Trigonal Ag2RhI6 from first principles

This crystal was modelled from Cu2RhCl6 (R-3; itself a constructed crystal) by replacing Cl by I, then replacing Cu by Ag.

Method
r2SCAN+D3(BJ): meta-GGA DFT (our DFT code), gave the structure
rVV10: plane-wave DFT (our DFT code), relaxed for itself
r2SCAN+SOC: meta-GGA DFT (our DFT code), at the r2SCAN+D3(BJ) geometry
HISS+SOC: hybrid DFT (our DFT code), at the r2SCAN+D3(BJ) geometry

Computing times, on virtual CPUs of a shared Intel Xeon server
Method | k-points | One run
r2SCAN+D3(BJ) (our DFT code) | 6×6×6 | 2.9 min on 1 CPU
r2SCAN+D3(BJ) (VASP) | 6×6×6 | not given
rVV10 (our DFT code) | 6×6×6 | 1.7 min on 1 CPU
v2-sregTM (VASP) | 6×6×6 | not given
r2SCAN+SOC (our DFT code) | 6×6×6 | 2 min on 6 CPUs
HSE06+D3(BJ) (our DFT code) | 6×6×6 | 56 s on 12 CPUs
HISS+SOC (our DFT code) | 6×6×6 | 7.9 min on 16 CPUs
PBEsol+DMFT (w2dynamics) | 6×6×6 | not given
One run is the wall time to compute the 9-atom cell from scratch, at fixed geometry with those k-points, plus any analysis of its bands, orbitals and charges, which differs between methods. DMFT's k-points and times are for primitive cells, which can have fewer atoms, and one run covers its bands and all the iterations of its loop.

The formation energy's elemental references include the I2 molecule. HISS+SOC tends to make a metal's bands too wide and its moments too large, so a GGA is often nearer to measurement. HISS is a doubly range-separated hybrid on PBE, with exact exchange only at middle range. The density of states is a broadened average over interpolated bands, and can be 20% or more from the value at the Fermi level itself.

Structure
The crystal is trigonal (R-3). Its primitive cell in POSCAR format:
Ag2RhI6
1.0
3.6022 2.0797 6.3918
-3.6022 2.0797 6.3918
0 -4.1594 6.3918
I Ag Rh
6 2 1
Direct
0.2235 0.6207 0.9099
0.7765 0.3793 0.0901
0.6207 0.9099 0.2235
0.3793 0.0901 0.7765
0.9099 0.2235 0.6207
0.0901 0.7765 0.3793
0.6704 0.6704 0.6704
0.3296 0.3296 0.3296
0 0 0

Properties
Method | Formation energy (eV/atom) | Volume per atom (Å³) | Density of states within 0.4 eV of E_F (states/eV per atom)
r2SCAN+D3(BJ) | −0.493 | 31.92 | 0.77
rVV10 | −0.547 | 32.34 | 0.79
r2SCAN+SOC | n/a | n/a | 0.69
HISS+SOC | n/a | n/a | 0.59

It has no band gap in r2SCAN+D3(BJ), and the states at the Fermi level are mainly I p. It has none in HSE06+D3(BJ) or HISS+SOC either. Local-orbital LDA in the program SIESTA disagrees on the volume per atom, giving 29.25 Å³. Dynamical mean-field theory (PBEsol+DMFT in w2dynamics; U = 4.5 eV and J = 0.67 eV on Rh d; a static U of 3 eV on I p) describes the paramagnet at 600 K. Such results depend on U and J, and some true Mott insulators stay metals. The paramagnet is a Fermi liquid. It has a mass enhancement of 1.0 and no large unscreened d moment.

Stability
At 0 K, rVV10 finds no imaginary vibration at the zone centre.